Relaxed structures: CoPd3

Hydrostatic pressure was applied to CoPd3. The atoms and the lattice relaxed at each pressure.

CoPd3 (R-3m), spin-polarized, relaxed in LDA (our DFT code) (doubtful):
{"group": "R-3m", "cell": {"a": 2.674, "c": 25.793}, "sites": [["Co", "3a", 0, 0, 0], ["Pd", "3b", 0, 0, 0.5], ["Pd", "6c", 0, 0, 0.2551]]}

CoPd3 (R-3m), spin-polarized, relaxed in r2SCAN (our DFT code) (doubtful):
{"group": "R-3m", "cell": {"a": 2.718, "c": 26.373}, "sites": [["Co", "3a", 0, 0, 0], ["Pd", "3b", 0, 0, 0.5], ["Pd", "6c", 0, 0, 0.2552]]}

CoPd3 (R-3m), at 5 GPa, spin-polarized, relaxed in PBEsol (VASP) (doubtful):
{"group": "R-3m", "cell": {"a": 2.678, "c": 25.851}, "sites": [["Co", "3a", 0, 0, 0], ["Pd", "3b", 0, 0, 0.5], ["Pd", "6c", 0, 0, 0.2549]]}

CoPd3 (R-3m), at 5 GPa, spin-polarized, relaxed in LDA (our DFT code) (doubtful):
{"group": "R-3m", "cell": {"a": 2.656, "c": 25.615}, "sites": [["Co", "3a", 0, 0, 0], ["Pd", "3b", 0, 0, 0.5], ["Pd", "6c", 0, 0, 0.255]]}

CoPd3 (R-3m), at 5 GPa, spin-polarized, relaxed in r2SCAN (our DFT code) (doubtful):
{"group": "R-3m", "cell": {"a": 2.696, "c": 26.145}, "sites": [["Co", "3a", 0, 0, 0], ["Pd", "3b", 0, 0, 0.5], ["Pd", "6c", 0, 0, 0.2551]]}

CoPd3 (R-3m), at 10 GPa, spin-polarized, relaxed in PBEsol (VASP) (doubtful):
{"group": "R-3m", "cell": {"a": 2.659, "c": 25.676}, "sites": [["Co", "3a", 0, 0, 0], ["Pd", "3b", 0, 0, 0.5], ["Pd", "6c", 0, 0, 0.2548]]}

CoPd3 (R-3m), at 10 GPa, spin-polarized, relaxed in LDA (our DFT code) (doubtful):
{"group": "R-3m", "cell": {"a": 2.639, "c": 25.457}, "sites": [["Co", "3a", 0, 0, 0], ["Pd", "3b", 0, 0, 0.5], ["Pd", "6c", 0, 0, 0.2549]]}

CoPd3 (R-3m), at 10 GPa, spin-polarized, relaxed in r2SCAN (our DFT code) (doubtful):
{"group": "R-3m", "cell": {"a": 2.677, "c": 25.941}, "sites": [["Co", "3a", 0, 0, 0], ["Pd", "3b", 0, 0, 0.5], ["Pd", "6c", 0, 0, 0.255]]}

CoPd3 (R-3m), at 15 GPa, spin-polarized, relaxed in PBEsol (VASP) (doubtful):
{"group": "R-3m", "cell": {"a": 2.643, "c": 25.518}, "sites": [["Co", "3a", 0, 0, 0], ["Pd", "3b", 0, 0, 0.5], ["Pd", "6c", 0, 0, 0.2548]]}

CoPd3 (R-3m), at 15 GPa, spin-polarized, relaxed in LDA (our DFT code) (doubtful):
{"group": "R-3m", "cell": {"a": 2.624, "c": 25.312}, "sites": [["Co", "3a", 0, 0, 0], ["Pd", "3b", 0, 0, 0.5], ["Pd", "6c", 0, 0, 0.2549]]}

CoPd3 (R-3m), at 15 GPa, spin-polarized, relaxed in r2SCAN (our DFT code) (doubtful):
{"group": "R-3m", "cell": {"a": 2.66, "c": 25.762}, "sites": [["Co", "3a", 0, 0, 0], ["Pd", "3b", 0, 0, 0.5], ["Pd", "6c", 0, 0, 0.2549]]}
